Relaxed point defects in Dy3NTe3 (P21/c)

Each is one defect in a periodic cell, named by the atoms that it adds and removes. Nearby atoms may have rearranged, and its site needn't be the most stable one. Unless it was free, the lattice is the bulk crystal's, which may come from another functional.

One N vacancy (Dy24N7Te24, charge +3), loosely relaxed in r2SCAN+rVV10:
55
Lattice="-5.26 0 -8.1201 0 -11.8867 0 -10.8522 0 8.1515" pbc="T T T"
Te -5.655 -8.58 -6.649
Te -6.257 -2.876 -5.651
Dy -8.36 -9.366 -5.297
Dy -5.495 -11.566 -5.179
N -7.728 -11.441 -5.055
Te -8.655 -6.189 -4.576
Te -10.285 -2.234 -4.166
Te -2.95 -9.788 -3.944
Te -4.678 -5.658 -3.615
N -5.635 -0.391 -3.064
Dy -7.915 -0.217 -2.908
Dy -5.023 -2.477 -2.845
Te -7.051 -9.056 -2.51
Dy -1.976 -4.864 -2.467
Dy -10.006 -4.828 -2.283
Dy -4.757 -10.866 -1.64
Dy -12.743 -10.819 -1.65
Te -7.646 -3.09 -1.473
Dy -1.693 -8.532 -1.347
Dy -9.756 -8.375 -1.274
N -1.108 -6.383 -1.058
Dy -6.857 -6.121 -1.143
N -9.099 -6.309 -0.954
Te -10.021 -11.597 -0.614
Te -1.924 -11.627 -0.629
Te -3.696 -3.655 -0.214
Te -12.563 -8.051 0.137
Te -4.311 -8.02 0.11
Te -11.83 -3.821 0.053
Te -6.084 -0.205 0.694
Te -14.075 -0.103 0.791
Dy -1.893 -5.847 0.95
N -6.976 -5.512 1.014
Dy -9.223 -5.709 1.198
Dy -6.374 -3.425 1.307
Dy -14.396 -2.938 1.345
Te -8.425 -8.752 1.49
Dy -11.243 -1.106 1.688
Dy -3.336 -1.024 1.688
Dy -6.111 -6.981 2.398
Te -9 -2.852 2.649
Dy -11.05 -9.517 2.684
Dy -14.04 -7.332 2.673
Dy -8.14 -11.674 3.021
N -10.413 -11.549 3.093
Te -11.317 -6.284 3.536
Te -13.049 -2.225 4.003
Te -5.806 -9.628 4.207
Te -7.424 -5.714 4.746
N -8.375 -0.451 5.168
Dy -10.639 -0.334 5.217
Dy -7.711 -2.513 5.42
Te -9.882 -9.208 5.542
Dy -9.785 -6.354 6.555
Te -10.395 -3.288 6.748

One N vacancy (Dy24N7Te24, charge +1), loosely relaxed in r2SCAN+rVV10:
55
Lattice="-5.26 0 -8.1201 0 -11.8867 0 -10.8522 0 8.1515" pbc="T T T"
Dy -6.594 -5.659 -7.011
Te -5.691 -8.662 -6.634
Te -6.212 -2.776 -5.584
Dy -8.38 -9.389 -5.351
Dy -5.458 -11.578 -5.193
N -7.715 -11.456 -5.079
Te -8.652 -6.174 -4.73
Te -10.291 -2.252 -4.185
Te -3.033 -9.625 -3.941
Te -4.697 -5.624 -3.521
N -5.618 -0.38 -3.066
Dy -7.889 -0.247 -2.944
Dy -4.953 -2.44 -2.773
Te -7.106 -9.07 -2.562
Dy -9.983 -4.876 -2.365
Dy -1.92 -4.881 -2.391
Dy -4.764 -10.815 -1.651
Dy -12.791 -10.851 -1.626
Te -7.611 -3.134 -1.507
Dy -9.772 -8.422 -1.271
Dy -1.71 -8.441 -1.281
Dy -6.852 -6.176 -1.143
N -9.104 -6.351 -0.997
N -1.043 -6.357 -1
Te -10.03 -11.658 -0.664
Te -1.976 -11.631 -0.699
Te -3.64 -3.715 -0.131
Te -11.727 -3.78 -0.044
Te -12.512 -8.171 0.149
Te -4.426 -8.145 0.087
Te -14.136 -0.282 0.736
Te -6.098 -0.235 0.685
N -7.008 -5.531 1.003
Dy -9.261 -5.699 1.145
Dy -6.361 -3.453 1.283
Dy -14.36 -3.371 1.417
Te -8.491 -8.759 1.5
Dy -11.33 -1.067 1.692
Dy -3.326 -1.038 1.658
Dy -6.145 -7.002 2.386
Dy -14.12 -7.089 2.495
Te -9.009 -2.818 2.598
Dy -11.133 -9.439 2.793
Dy -8.206 -11.646 2.984
N -10.479 -11.499 3.092
Te -11.398 -6.206 3.451
Te -13.042 -2.24 4.002
Te -5.841 -9.632 4.206
Te -7.471 -5.726 4.756
N -8.396 -0.436 5.119
Dy -10.655 -0.304 5.223
Dy -7.743 -2.51 5.4
Te -9.898 -9.12 5.596
Te -10.389 -3.22 6.747
Dy -9.649 -6.261 6.935

One N vacancy (Dy24N7Te24, charge -1), loosely relaxed in r2SCAN+rVV10:
55
Lattice="-5.26 0 -8.1201 0 -11.8867 0 -10.8522 0 8.1515" pbc="T T T"
Dy -6.59 -5.618 -7.017
Te -5.669 -8.65 -6.609
Te -6.302 -2.785 -5.556
Dy -8.364 -9.366 -5.348
Dy -5.466 -11.608 -5.2
N -7.731 -11.439 -5.069
Te -8.657 -6.168 -4.72
Te -10.314 -2.262 -4.189
Te -3.032 -9.574 -3.934
Te -4.679 -5.614 -3.533
N -5.592 -0.363 -3.077
Dy -7.872 -0.256 -2.946
Dy -4.953 -2.455 -2.8
Te -7.099 -9.066 -2.545
Dy -10.014 -4.875 -2.351
Dy -1.908 -4.856 -2.412
Dy -4.743 -10.802 -1.673
Dy -12.797 -10.882 -1.61
Te -7.646 -3.121 -1.508
Dy -9.766 -8.438 -1.262
Dy -1.681 -8.429 -1.27
Dy -6.857 -6.161 -1.163
N -9.103 -6.355 -1
N -1.04 -6.334 -0.993
Te -10.014 -11.657 -0.66
Te -1.966 -11.624 -0.676
Te -3.652 -3.706 -0.146
Te -11.761 -3.806 -0.05
Te -12.483 -8.197 0.142
Te -4.413 -8.152 0.088
Te -14.144 -0.283 0.739
Te -6.1 -0.225 0.676
N -6.994 -5.534 0.982
Dy -9.252 -5.694 1.139
Dy -6.345 -3.44 1.23
Te -8.487 -8.761 1.51
Dy -14.417 -3.358 1.476
Dy -11.36 -1.119 1.691
Dy -3.331 -1.035 1.67
Dy -14.078 -7.029 2.441
Dy -6.136 -6.995 2.379
Te -8.998 -2.826 2.575
Dy -11.141 -9.458 2.808
Dy -8.23 -11.666 2.978
N -10.491 -11.52 3.099
Te -11.338 -6.237 3.48
Te -13.05 -2.237 4.008
Te -5.828 -9.637 4.214
Te -7.487 -5.755 4.748
N -8.392 -0.457 5.107
Dy -10.657 -0.314 5.225
Dy -7.764 -2.537 5.374
Te -9.887 -9.14 5.61
Te -10.391 -3.204 6.746
Dy -9.635 -6.243 6.981

One N vacancy (Dy24N7Te24, charge +2, atomic moments summing to 0.5 μB), relaxed in r2SCAN+rVV10:
55
Lattice="-5.26 0 -8.1201 0 -11.8867 0 -10.8522 0 8.1515" pbc="T T T"
Te -5.666 -8.628 -6.644
Te -6.249 -2.815 -5.596
Dy -8.363 -9.378 -5.337
Dy -5.471 -11.575 -5.188
N -7.718 -11.453 -5.078
Te -8.656 -6.175 -4.658
Te -10.291 -2.252 -4.178
Te -3.003 -9.679 -3.953
Te -4.692 -5.635 -3.56
N -5.625 -0.381 -3.066
Dy -7.9 -0.229 -2.934
Dy -4.976 -2.449 -2.789
Te -7.083 -9.061 -2.544
Dy -1.939 -4.878 -2.421
Dy -10.001 -4.858 -2.325
Dy -12.771 -10.837 -1.642
Dy -4.763 -10.827 -1.647
Te -7.632 -3.11 -1.492
Dy -1.698 -8.472 -1.313
Dy -9.758 -8.409 -1.269
Dy -6.855 -6.151 -1.144
N -1.064 -6.362 -1.017
N -9.104 -6.337 -0.979
Te -1.96 -11.638 -0.68
Te -10.028 -11.642 -0.639
Te -3.669 -3.707 -0.161
Te -11.773 -3.805 0.004
Te -12.531 -8.135 0.144
Te -4.362 -8.079 0.093
Te -14.124 -0.235 0.748
Te -6.094 -0.224 0.682
N -6.997 -5.519 1.006
Dy -1.543 -5.709 1.062
Dy -9.246 -5.709 1.17
Dy -6.372 -3.436 1.294
Dy -14.386 -3.191 1.395
Te -8.462 -8.761 1.497
Dy -11.297 -1.086 1.692
Dy -3.334 -1.034 1.662
Dy -6.131 -6.99 2.386
Dy -14.086 -7.179 2.569
Te -9.013 -2.836 2.618
Dy -11.094 -9.467 2.752
Dy -8.18 -11.659 2.995
N -10.455 -11.52 3.092
Te -11.363 -6.249 3.488
Te -13.042 -2.236 4.002
Te -5.818 -9.628 4.203
Te -7.464 -5.722 4.746
N -8.388 -0.443 5.135
Dy -10.648 -0.312 5.219
Dy -7.728 -2.511 5.405
Te -9.885 -9.149 5.568
Te -10.396 -3.249 6.74
Dy -9.691 -6.309 6.809

One Te vacancy (Dy24N8Te23, charge +2), loosely relaxed in r2SCAN+rVV10:
55
Lattice="-5.26 0 -8.1201 0 -11.8867 0 -10.8522 0 8.1515" pbc="T T T"
Dy -6.504 -5.711 -7.016
Te -5.734 -8.752 -6.623
Dy -8.435 -9.463 -5.438
Te -6.144 -2.912 -5.363
Dy -5.418 -11.573 -5.163
N -7.692 -11.51 -5.133
Te -8.612 -6.187 -4.713
Te -10.239 -2.284 -4.198
Te -3.125 -9.438 -3.88
Dy -7.919 -0.226 -2.98
N -5.649 -0.244 -3.02
Te -7.148 -9.003 -2.634
Dy -4.845 -2.163 -2.574
Dy -9.965 -4.869 -2.372
Dy -1.767 -4.822 -2.355
Dy -12.774 -10.881 -1.663
Dy -4.837 -10.653 -1.6
Te -7.519 -3.17 -1.541
Dy -9.775 -8.422 -1.292
Dy -1.65 -8.449 -1.3
Dy -6.914 -6.18 -1.058
N -1.003 -6.356 -1.035
N -9.124 -6.343 -0.967
Te -2.092 -11.733 -0.809
Te -9.993 -11.653 -0.647
Te -3.7 -3.935 -0.224
Te -11.693 -3.711 -0.094
Te -4.413 -8.03 0.033
Te -12.494 -8.231 0.115
Te -5.993 -0.266 0.714
Te -14.168 -0.243 0.703
N -7.049 -5.539 1.044
N -15.088 -5.552 1.099
Dy -9.317 -5.687 1.172
Dy -14.4 -3.465 1.336
Dy -6.387 -3.462 1.311
Te -8.533 -8.74 1.513
Dy -3.212 -1.165 1.649
Dy -11.383 -1.063 1.669
Dy -14.125 -7.104 2.265
Dy -6.152 -7.01 2.422
Te -9.034 -2.809 2.569
Dy -11.174 -9.438 2.834
Dy -8.241 -11.64 2.931
N -10.526 -11.501 3.088
Te -11.524 -6.179 3.414
Te -13.11 -2.303 3.957
Te -5.841 -9.664 4.18
Te -7.466 -5.737 4.768
N -8.386 -0.443 5.067
Dy -10.637 -0.305 5.212
Dy -7.693 -2.506 5.321
Te -9.871 -9.111 5.589
Te -10.36 -3.151 6.672
Dy -9.598 -6.204 7.032

One Te vacancy (Dy24N8Te23, charge +1, atomic moments summing to 0.5 μB), loosely relaxed in r2SCAN+rVV10:
55
Lattice="-5.26 0 -8.1201 0 -11.8867 0 -10.8522 0 8.1515" pbc="T T T"
Dy -6.513 -5.69 -7.033
Te -5.719 -8.72 -6.597
Dy -8.411 -9.44 -5.39
Te -6.185 -2.865 -5.447
Dy -5.429 -11.583 -5.18
N -7.702 -11.497 -5.108
Te -8.601 -6.181 -4.713
Te -10.256 -2.278 -4.189
Te -3.088 -9.525 -3.905
N -5.621 -0.319 -3.04
Dy -7.894 -0.247 -2.964
Dy -4.858 -2.299 -2.701
Te -7.144 -9.045 -2.587
Dy -9.968 -4.873 -2.375
Dy -1.887 -4.918 -2.432
Dy -12.788 -10.866 -1.644
Dy -4.797 -10.732 -1.625
Te -7.53 -3.175 -1.546
Dy -1.667 -8.461 -1.288
Dy -9.799 -8.411 -1.263
Dy -6.879 -6.187 -1.092
N -1.042 -6.368 -1.04
N -9.105 -6.344 -0.981
Te -2.03 -11.695 -0.745
Te -10 -11.647 -0.667
Te -3.666 -3.843 -0.198
Te -11.682 -3.709 -0.102
Te -4.42 -8.083 0.062
Te -12.528 -8.207 0.181
Te -14.171 -0.245 0.704
Te -6.042 -0.248 0.711
N -7.015 -5.534 1.021
N -15.1 -5.537 1.085
Dy -9.281 -5.684 1.16
Dy -14.411 -3.456 1.321
Dy -6.357 -3.457 1.292
Te -8.507 -8.737 1.514
Dy -11.375 -1.051 1.663
Dy -3.262 -1.119 1.653
Dy -14.177 -6.977 2.434
Dy -6.135 -6.996 2.417
Te -9.011 -2.8 2.558
Dy -11.167 -9.416 2.827
Dy -8.24 -11.627 2.949
N -10.509 -11.492 3.079
Te -11.409 -6.187 3.39
Te -13.061 -2.287 3.945
Te -5.85 -9.641 4.193
Te -7.466 -5.736 4.78
N -8.395 -0.435 5.082
Dy -10.653 -0.296 5.205
Dy -7.725 -2.504 5.342
Te -9.872 -9.115 5.598
Te -10.408 -3.184 6.636
Dy -9.632 -6.218 7.043

One Dy vacancy (Dy23N8Te24, charge -3), loosely relaxed in r2SCAN+rVV10:
55
Lattice="-5.26 0 -8.1201 0 -11.8867 0 -10.8522 0 8.1515" pbc="T T T"
Dy -6.382 -5.547 -7.036
Te -5.748 -8.701 -6.576
Te -6.059 -2.706 -5.69
Dy -8.374 -9.418 -5.327
Dy -5.431 -11.618 -5.171
N -7.716 -11.478 -5.033
Te -8.644 -6.162 -4.772
Te -10.272 -2.273 -4.171
Te -3.09 -9.558 -3.881
Te -4.667 -5.714 -3.368
N -5.61 -0.425 -3.029
Dy -4.947 -2.521 -2.903
Dy -7.864 -0.308 -2.927
Te -7.101 -9.122 -2.527
Dy -9.98 -4.876 -2.356
Dy -1.862 -4.809 -2.445
Dy -4.724 -10.879 -1.638
Dy -12.819 -10.828 -1.627
Te -7.586 -3.163 -1.497
Dy -9.757 -8.451 -1.253
Dy -1.732 -8.364 -1.258
N -1.093 -6.311 -1.057
Dy -6.836 -6.206 -1.131
N -9.083 -6.378 -1.017
Te -10.046 -11.675 -0.671
Te -1.955 -11.596 -0.608
Te -3.652 -3.656 -0.159
Te -11.672 -3.745 -0.109
Te -4.484 -8.233 0.136
Te -12.447 -8.133 0.09
Te -6.078 -0.23 0.74
Te -14.053 -0.009 0.796
N -15.131 -5.743 0.94
N -7.006 -5.538 1.001
Dy -9.298 -5.652 1.105
Dy -6.33 -3.467 1.286
Te -8.546 -8.747 1.549
Dy -11.469 -1.172 1.699
Dy -3.258 -1.102 1.707
Dy -6.15 -7 2.395
Dy -14.175 -6.898 2.361
Te -8.982 -2.796 2.565
Dy -11.265 -9.511 2.767
Dy -8.299 -11.658 2.981
N -10.54 -11.551 3.069
Te -11.369 -6.218 3.414
Te -13.075 -2.141 4.03
Te -5.852 -9.614 4.212
Te -7.45 -5.702 4.727
N -8.42 -0.425 5.109
Dy -10.718 -0.343 5.231
Dy -7.775 -2.506 5.432
Te -9.949 -9.133 5.588
Te -10.366 -3.123 6.735
Dy -9.643 -6.137 7.003

One Dy vacancy (Dy23N8Te24, charge -2, atomic moments summing to 0.6 μB), loosely relaxed in r2SCAN+rVV10:
55
Lattice="-5.26 0 -8.1201 0 -11.8867 0 -10.8522 0 8.1515" pbc="T T T"
Dy -6.395 -5.569 -7.036
Te -5.722 -8.709 -6.562
Te -6.042 -2.713 -5.696
Dy -8.369 -9.414 -5.327
Dy -5.445 -11.613 -5.179
N -7.722 -11.478 -5.032
Te -8.633 -6.164 -4.769
Te -10.278 -2.261 -4.163
Te -3.074 -9.568 -3.882
Te -4.703 -5.705 -3.396
N -5.608 -0.425 -3.039
Dy -4.967 -2.521 -2.891
Dy -7.867 -0.292 -2.919
Te -7.092 -9.122 -2.526
Dy -9.98 -4.889 -2.37
Dy -1.931 -4.873 -2.435
Dy -4.723 -10.881 -1.642
Dy -12.804 -10.836 -1.633
Te -7.597 -3.158 -1.491
Dy -9.749 -8.454 -1.255
Dy -1.72 -8.398 -1.241
N -1.104 -6.334 -1.056
Dy -6.839 -6.212 -1.127
N -9.089 -6.381 -1.015
Te -10.03 -11.677 -0.645
Te -1.949 -11.595 -0.609
Te -3.659 -3.658 -0.157
Te -11.702 -3.727 -0.119
Te -12.449 -8.165 0.122
Te -4.477 -8.23 0.136
Te -6.074 -0.242 0.729
Te -14.087 -0.11 0.761
N -15.138 -5.728 0.918
N -7.01 -5.539 1.003
Dy -9.295 -5.663 1.107
Dy -6.334 -3.47 1.296
Te -8.53 -8.747 1.544
Dy -11.444 -1.141 1.707
Dy -3.262 -1.099 1.71
Dy -14.168 -6.88 2.34
Dy -6.146 -6.999 2.395
Te -8.998 -2.801 2.56
Dy -11.235 -9.463 2.791
Dy -8.283 -11.648 2.965
N -10.536 -11.521 3.073
Te -11.362 -6.19 3.425
Te -13.014 -2.177 4.092
Te -5.848 -9.614 4.216
Te -7.462 -5.695 4.728
N -8.412 -0.415 5.099
Dy -10.695 -0.263 5.238
Dy -7.761 -2.497 5.417
Te -9.918 -9.104 5.599
Te -10.436 -3.09 6.687
Dy -9.659 -6.15 6.984

One interstitial N atom (Dy24N9Te24, charge +1), loosely relaxed in r2SCAN+rVV10:
57
Lattice="-5.26 0 -8.1201 0 -11.8867 0 -10.8522 0 8.1515" pbc="T T T"
Dy -6.493 -5.674 -6.999
Te -5.708 -8.733 -6.656
Te -6.289 -2.755 -5.602
Dy -8.32 -9.332 -5.296
Dy -5.459 -11.614 -5.219
N -7.736 -11.426 -5.05
Te -8.586 -6.102 -4.689
Te -10.389 -2.182 -4.16
Te -2.984 -9.654 -4.006
Te -4.751 -5.686 -3.409
N -5.63 -0.382 -3.075
Dy -7.887 -0.206 -2.916
Dy -5.011 -2.469 -2.81
Te -7.146 -9.055 -2.463
Dy -2.002 -4.869 -2.365
Dy -10.007 -4.853 -2.331
Dy -4.701 -10.798 -1.752
Dy -12.823 -10.848 -1.641
Te -7.668 -3.082 -1.457
Dy -1.692 -8.417 -1.356
Dy -6.858 -6.131 -1.112
Dy -9.817 -8.363 -0.981
N -9.09 -6.285 -0.989
N -1.096 -6.339 -1.014
Te -1.992 -11.62 -0.659
Te -9.997 -11.533 -0.576
Te -11.727 -3.678 -0.098
Te -3.736 -3.67 -0.106
Te -12.686 -8.159 0.052
Te -4.374 -8.168 0.125
Te -6.152 -0.244 0.571
Te -14.178 -0.24 0.684
N -15.098 -5.509 1.027
N -7.014 -5.575 1.056
Dy -9.319 -5.82 1.197
N -9.664 -8.115 1.256
Dy -6.435 -3.484 1.349
Dy -14.462 -3.436 1.317
Te -7.903 -9.184 1.473
Dy -11.414 -1.025 1.729
Dy -3.374 -0.99 1.693
Dy -14.212 -6.987 2.405
Dy -6.008 -6.944 2.422
Dy -10.979 -9.303 2.634
Te -9.119 -2.878 2.59
Dy -8.228 -11.854 3
N -10.456 -11.482 3.059
Te -11.497 -6.156 3.451
Te -13.128 -2.238 3.962
Te -5.8 -9.677 4.204
Te -7.503 -5.746 4.734
N -8.45 -0.455 5.154
Dy -10.721 -0.198 5.199
Dy -7.856 -2.547 5.409
Te -9.87 -9.061 5.52
Te -10.515 -3.113 6.669
Dy -9.689 -6.156 7

One interstitial N atom (Dy24N9Te24, charge +3), loosely relaxed in r2SCAN+rVV10:
57
Lattice="-5.26 0 -8.1201 0 -11.8867 0 -10.8522 0 8.1515" pbc="T T T"
Dy -6.435 -5.759 -6.913
Te -5.73 -8.882 -6.593
Te -5.979 -2.772 -5.551
Dy -8.398 -9.491 -5.32
Dy -5.439 -11.638 -5.106
N -7.683 -11.533 -5.004
Te -8.545 -6.219 -4.63
Te -10.276 -2.28 -4.211
Te -2.927 -9.769 -3.884
Te -4.643 -5.696 -3.391
N -5.563 -0.388 -2.976
Dy -7.84 -0.274 -2.87
Dy -4.904 -2.423 -2.619
Te -7.124 -9.105 -2.503
Dy -9.941 -4.842 -2.433
Dy -1.951 -5.047 -2.286
Dy -12.684 -10.9 -1.818
Dy -4.725 -10.776 -1.593
Te -7.587 -3.152 -1.553
Dy -9.809 -8.363 -1.28
Dy -1.626 -8.504 -1.234
Dy -6.858 -6.208 -1.145
N -0.958 -6.409 -0.951
N -9.169 -6.268 -0.953
Te -9.986 -11.65 -0.646
Te -1.94 -11.629 -0.612
Te -12.7 -3.546 -0.596
Te -3.534 -3.764 -0.028
Te -4.361 -8.098 0.112
Te -12.538 -8.371 0.165
Te -14.274 -0.387 0.55
Te -5.977 -0.236 0.729
N -6.95 -5.511 1.007
N -13.295 -2.216 0.96
N -15.057 -5.724 1.173
Dy -9.16 -5.714 1.195
Dy -6.293 -3.427 1.208
Te -8.448 -8.651 1.488
Dy -3.214 -1.118 1.691
Dy -11.482 -0.876 1.669
Te -9.167 -2.734 2.084
Dy -14.115 -3.978 2.152
Dy -6.023 -6.959 2.372
Dy -14.277 -7.3 2.485
Dy -8.295 -11.49 2.748
Dy -11.107 -9.226 2.822
N -10.544 -11.302 3.03
Te -11.63 -5.94 3.19
Te -5.852 -9.578 4.168
Te -12.776 -2.174 4.409
Te -7.482 -5.666 4.793
Dy -7.894 -2.45 4.767
N -8.41 -0.348 4.87
Dy -10.632 -11.876 5.179
Te -9.79 -8.962 5.584
Te -10.543 -3.026 6.244
Dy -9.546 -6.224 7.163

One interstitial N atom (Dy24N9Te24, charge -1), loosely relaxed in r2SCAN+rVV10:
57
Lattice="-5.26 0 -8.1201 0 -11.8867 0 -10.8522 0 8.1515" pbc="T T T"
Dy -6.502 -5.676 -6.99
Te -5.742 -8.732 -6.652
Te -6.239 -2.766 -5.568
Dy -8.373 -9.367 -5.286
Dy -5.453 -11.594 -5.192
N -7.722 -11.45 -5.068
Te -8.576 -6.128 -4.682
Te -10.331 -2.253 -4.193
Te -3.027 -9.636 -3.976
Te -4.716 -5.69 -3.364
N -5.63 -0.385 -3.058
Dy -7.894 -0.226 -2.935
Dy -4.972 -2.454 -2.778
Te -7.129 -9.083 -2.521
Dy -1.978 -4.852 -2.357
Dy -9.993 -4.907 -2.332
Dy -12.82 -10.817 -1.654
Dy -4.741 -10.795 -1.696
Te -7.639 -3.125 -1.511
Dy -1.724 -8.408 -1.327
Dy -6.861 -6.19 -1.098
Dy -9.793 -8.44 -0.983
N -9.087 -6.335 -0.987
N -1.093 -6.334 -1.007
Te -10.055 -11.663 -0.653
Te -1.985 -11.643 -0.698
Te -11.709 -3.693 -0.086
Te -3.677 -3.675 -0.092
Te -12.723 -8.178 0.086
Te -4.388 -8.159 0.136
Te -6.084 -0.275 0.642
Te -14.168 -0.245 0.695
N -15.104 -5.515 1.041
N -7.01 -5.547 1.045
N -9.858 -8.09 1.209
Dy -9.332 -5.86 1.194
Dy -14.427 -3.453 1.318
Dy -6.438 -3.451 1.28
Te -7.982 -9.005 1.455
Dy -11.39 -1.013 1.7
Dy -3.336 -1.024 1.666
Dy -14.234 -7.002 2.422
Dy -6.04 -6.917 2.435
Te -9.077 -2.833 2.593
Dy -11.033 -9.268 2.671
Dy -8.216 -11.737 2.97
N -10.454 -11.447 3.033
Te -11.538 -6.108 3.447
Te -13.103 -2.227 3.963
Te -5.792 -9.618 4.265
Te -7.516 -5.721 4.741
N -8.437 -0.423 5.118
Dy -10.699 -0.202 5.163
Dy -7.796 -2.501 5.386
Te -9.921 -9.067 5.539
Te -10.461 -3.113 6.666
Dy -9.681 -6.183 7.019

One interstitial N atom (Dy24N9Te24, charge -3), loosely relaxed in r2SCAN+rVV10:
57
Lattice="-5.26 0 -8.1201 0 -11.8867 0 -10.8522 0 8.1515" pbc="T T T"
Dy -6.344 -5.487 -7.005
Te -5.726 -8.521 -6.382
Te -6.054 -2.571 -5.723
Dy -8.45 -9.358 -5.216
N -7.769 -11.429 -4.999
Dy -5.496 -11.401 -5.033
Te -8.683 -6.094 -4.809
Te -10.237 -2.261 -4.095
Te -3.15 -9.246 -3.639
Te -4.835 -5.624 -3.514
N -5.587 -0.396 -2.992
Dy -4.874 -2.469 -2.887
Dy -7.875 -0.307 -2.876
Te -7.086 -9.115 -2.487
Dy -2.022 -5.083 -2.425
Dy -9.92 -4.926 -2.317
Dy -4.708 -10.852 -1.564
Te -7.506 -3.2 -1.493
Dy -12.962 -11.351 -1.363
Dy -9.787 -8.484 -1.215
Dy -1.61 -8.508 -1.071
Dy -6.795 -6.255 -1.086
N -9.021 -6.428 -0.991
N -1.058 -6.395 -0.951
Te -1.933 -11.724 -0.665
Te -9.887 -11.579 -0.634
N -13.007 -1.549 -0.507
Te -3.602 -3.679 -0.164
Te -12.505 -8.134 0.071
Te -11.555 -4.155 0.058
Te -4.453 -8.257 0.209
Te -6.074 -0.292 0.744
Dy -14.276 -2.953 0.788
N -14.988 -5.343 0.884
N -6.947 -5.616 1.041
Dy -9.229 -5.785 1.197
Dy -11.417 -1.251 1.341
Dy -6.309 -3.553 1.37
Te -13.897 -11.322 1.479
Te -8.629 -8.776 1.639
Dy -3.309 -1.036 1.735
Dy -14.066 -6.695 2.293
Dy -6.173 -7.093 2.469
Te -8.975 -2.858 2.502
Dy -11.464 -9.64 2.754
Dy -8.359 -11.686 2.925
N -10.598 -11.619 2.957
Te -11.293 -6.363 3.53
Te -13.057 -2.52 3.762
Te -5.873 -9.694 4.299
Te -7.441 -5.697 4.759
N -8.554 -0.509 4.985
Dy -10.773 -0.436 5.022
Dy -7.735 -2.485 5.605
Te -9.939 -9.308 5.666
Te -10.56 -3.261 6.381
Dy -9.651 -6.218 6.947

One interstitial N atom (Dy24N9Te24, charge +2, atomic moments summing to 0.6 μB), loosely relaxed in r2SCAN+rVV10:
57
Lattice="-5.26 0 -8.1201 0 -11.8867 0 -10.8522 0 8.1515" pbc="T T T"
Dy -6.46 -5.739 -6.979
Te -5.718 -8.884 -6.647
Te -6.102 -2.819 -5.551
Dy -8.367 -9.482 -5.346
Dy -5.42 -11.685 -5.122
N -7.674 -11.528 -5.026
Te -8.546 -6.237 -4.677
Te -10.295 -2.261 -4.19
Te -2.976 -9.719 -3.915
Te -4.618 -5.686 -3.397
N -5.601 -0.388 -2.987
Dy -7.865 -0.261 -2.89
Dy -4.942 -2.439 -2.656
Te -7.119 -9.091 -2.521
Dy -9.887 -4.848 -2.478
Dy -1.901 -4.893 -2.347
Dy -12.689 -10.896 -1.79
Dy -4.732 -10.792 -1.613
Te -7.626 -3.125 -1.5
Dy -9.802 -8.376 -1.284
Dy -1.655 -8.431 -1.3
Dy -6.831 -6.192 -1.144
N -0.988 -6.354 -1.015
N -9.134 -6.29 -0.999
Te -9.987 -11.653 -0.625
Te -1.945 -11.613 -0.612
Te -12.34 -3.652 -0.477
Te -3.588 -3.749 -0.058
Te -4.379 -8.118 0.101
Te -12.518 -8.35 0.167
Te -14.228 -0.468 0.527
Te -6.012 -0.225 0.725
N -13.146 -2.25 0.927
N -6.974 -5.519 1.008
N -15.085 -5.697 1.133
Dy -9.2 -5.693 1.135
Dy -6.313 -3.435 1.25
Te -8.48 -8.655 1.501
Dy -3.248 -1.104 1.682
Dy -11.435 -0.915 1.705
Dy -14.176 -3.899 2.077
Te -9.141 -2.753 2.221
Dy -14.276 -7.252 2.434
Dy -6.057 -6.986 2.361
Dy -8.28 -11.528 2.822
Dy -11.115 -9.262 2.856
N -10.525 -11.325 3.084
Te -11.625 -5.925 3.189
Te -5.829 -9.61 4.164
Te -13.011 -2.03 4.272
Te -7.415 -5.711 4.789
N -8.403 -0.385 4.934
Dy -7.906 -2.507 4.951
Dy -10.65 -0.103 5.215
Te -9.809 -8.988 5.614
Te -10.47 -3.07 6.506
Dy -9.571 -6.113 7.105

One interstitial N atom (Dy24N9Te24, charge -2, atomic moments summing to 0.7 μB), relaxed in r2SCAN+rVV10:
57
Lattice="-5.26 0 -8.1201 0 -11.8867 0 -10.8522 0 8.1515" pbc="T T T"
Dy -6.371 -5.531 -7.007
Te -5.733 -8.571 -6.447
Te -6.091 -2.633 -5.684
Dy -8.441 -9.379 -5.242
Dy -5.51 -11.466 -5.057
N -7.769 -11.448 -5.006
Te -8.667 -6.124 -4.795
Te -10.269 -2.252 -4.09
Te -3.121 -9.401 -3.756
Te -4.796 -5.669 -3.482
N -5.606 -0.416 -2.996
Dy -4.907 -2.488 -2.859
Dy -7.888 -0.306 -2.878
Te -7.075 -9.11 -2.513
Dy -2.004 -5.027 -2.422
Dy -9.91 -4.925 -2.342
Dy -4.72 -10.864 -1.583
Dy -12.867 -11.209 -1.451
Te -7.531 -3.191 -1.477
Dy -9.764 -8.472 -1.227
Dy -1.634 -8.492 -1.141
Dy -6.791 -6.246 -1.084
N -9.026 -6.415 -0.989
N -1.06 -6.384 -0.976
Te -1.942 -11.702 -0.653
Te -9.879 -11.585 -0.614
N -12.983 -1.524 -0.349
Te -3.619 -3.69 -0.151
Te -11.563 -4.084 0.013
Te -12.502 -8.153 0.075
Te -4.449 -8.252 0.181
Te -6.075 -0.279 0.746
N -14.995 -5.373 0.912
Dy -14.306 -3.068 0.901
N -6.956 -5.602 1.048
Dy -9.227 -5.765 1.187
Te -13.996 -11.454 1.255
Dy -6.322 -3.534 1.372
Dy -11.39 -1.244 1.405
Te -8.599 -8.769 1.622
Dy -3.321 -1.052 1.726
Dy -14.1 -6.77 2.312
Dy -6.164 -7.077 2.462
Te -8.979 -2.855 2.566
Dy -11.382 -9.61 2.731
Dy -8.33 -11.685 2.949
N -10.575 -11.597 2.983
Te -11.328 -6.319 3.505
Te -13.076 -2.436 3.796
Te -5.875 -9.691 4.292
Te -7.441 -5.681 4.764
N -8.525 -0.475 5.041
Dy -10.769 -0.377 5.065
Te -9.917 -9.254 5.632
Dy -7.753 -2.452 5.641
Te -10.55 -3.213 6.447
Dy -9.651 -6.21 6.951
